Relaxed structures: Hg0.5Cd0.5S/Hg0.1875Cd0.1875Mg0.625S0.9375Te0.0625 on Hg0.5Cd0.5S(001)

Each layer is strained to the substrate's lattice, and an alloy is one quasirandom cell.

Bulk Hg0.1875Cd0.1875Mg0.625S0.9375Te0.0625, strained in its (001) plane (3 Cd, 3 Hg, 10 Mg, 15 S and 1 Te atoms), relaxed in r2SCAN+rVV10:
32
Lattice="8.3241 0 0 0 8.3241 0 0 0 11.215" pbc="T T T"
Cd 4.034 0.021 0.521
Hg 0.054 0.036 0.568
Mg 0.001 4.152 0.703
Mg 4.166 4.15 0.702
S 2.084 4.097 2.028
S 6.247 4.147 2.076
S 2.092 0.054 2.16
Te 6.199 8.314 2.236
Mg 2.081 2.118 3.503
Cd 2.089 6.205 3.487
Mg 6.244 2.292 3.664
Mg 6.252 6.007 3.665
S 0.033 2.196 4.897
S 4.132 2.198 4.898
S 4.185 6.14 4.964
S 8.318 6.139 4.962
Hg 4.2 0.028 6.293
Hg 8.302 0.026 6.292
Mg 0.005 4.15 6.38
Mg 4.161 4.152 6.38
S 2.084 4.089 7.638
S 6.245 4.156 7.699
S 2.088 0.044 7.774
S 6.25 0.002 7.853
Mg 2.084 2.125 9.074
Mg 6.243 2.122 9.107
Cd 2.084 6.18 9.069
Mg 6.246 6.2 9.105
S 0.019 2.206 10.395
S 4.147 2.19 10.407
S 4.203 6.142 10.473
S 8.29 6.136 10.467

A superlattice of the two layers (17 Cd, 16 Hg, 15 Mg, 46 S and 2 Te atoms), relaxed in r2SCAN:
96
Lattice="8.3241 0 0 0 8.3241 0 0 0 34.4938" pbc="T T T"
Cd 4.171 0.011 0.635
Hg 8.309 0.005 0.632
Cd 0.044 4.142 0.774
Cd 4.122 4.145 0.77
S 2.091 0.001 2.116
S 6.229 -0.001 2.136
S 2.084 4.157 2.238
S 6.245 4.172 2.166
Hg 6.242 2.075 3.644
Cd 6.247 6.259 3.623
Hg 2.084 2.032 3.669
Hg 2.09 6.288 3.664
S 4.169 2.081 5.145
S 8.32 2.075 5.135
S 4.192 6.236 5.118
S 8.308 6.253 5.108
Cd 4.161 4.167 6.596
Hg 8.321 4.173 6.611
Hg 0.001 8.318 6.621
Hg 4.169 8.312 6.617
S 2.097 4.183 8.079
S 6.223 4.165 8.085
S 2.085 8.319 8.095
S 6.246 8.323 8.102
Cd 6.245 2.083 9.54
Cd 6.241 6.243 9.55
Hg 2.093 2.093 9.572
Cd 2.086 6.247 9.567
S 4.195 2.068 11.039
S 8.306 2.079 11.021
S 8.319 6.245 11.002
S 4.17 6.269 11.017
Cd 4.199 4.175 12.453
Cd 8.294 4.168 12.462
Cd 4.17 8.323 12.52
Hg 8.312 8.318 12.522
S 2.086 4.169 13.843
S 6.245 4.201 13.946
S 2.092 8.319 13.986
S 6.228 8.313 14.022
Hg 2.087 2.143 15.385
Hg 2.083 6.181 15.41
Hg 6.245 2.117 15.451
Cd 6.251 6.233 15.487
S 0.03 2.194 16.903
S 4.139 2.182 16.915
S 0.023 6.141 16.923
S 4.149 6.144 16.926
Cd 3.999 0.005 18.209
Hg 0.054 0.018 18.264
Mg 0.011 4.162 18.372
Mg 4.161 4.16 18.369
S 2.086 4.092 19.701
S 6.248 4.168 19.725
S 2.083 0.053 19.864
Te 6.184 8.315 19.897
Mg 2.084 2.121 21.176
Cd 2.086 6.192 21.163
Mg 6.246 2.307 21.297
Mg 6.248 6.012 21.321
S 0.024 2.204 22.54
S 4.142 2.207 22.544
S 4.19 6.131 22.627
S 8.304 6.132 22.624
Hg 4.198 0.033 23.927
Hg 8.295 0.033 23.927
Mg 0.007 4.14 24.033
Mg 4.159 4.142 24.036
S 2.083 4.078 25.282
S 6.245 4.151 25.335
S 2.084 0.047 25.412
S 6.246 0.002 25.492
Mg 2.084 2.116 26.718
Mg 6.245 2.121 26.73
Cd 2.08 6.177 26.703
Mg 6.247 6.195 26.722
S 0.013 2.216 28.013
S 4.154 2.192 28.02
S 4.211 6.127 28.091
S 8.28 6.123 28.091
Cd 4.04 0.017 29.334
Hg 0.03 0.037 29.38
Mg 4.175 4.136 29.533
Mg 8.319 4.142 29.545
S 2.089 4.084 30.847
S 2.085 0.062 30.947
S 6.244 4.139 30.915
Te 6.192 0.001 31.059
Mg 2.088 2.104 32.31
Cd 2.092 6.212 32.266
Mg 6.242 2.293 32.503
Mg 6.243 6.011 32.472
S 0.047 2.144 33.694
S 4.12 2.128 33.712
S 8.32 6.169 33.733
S 4.178 6.19 33.754
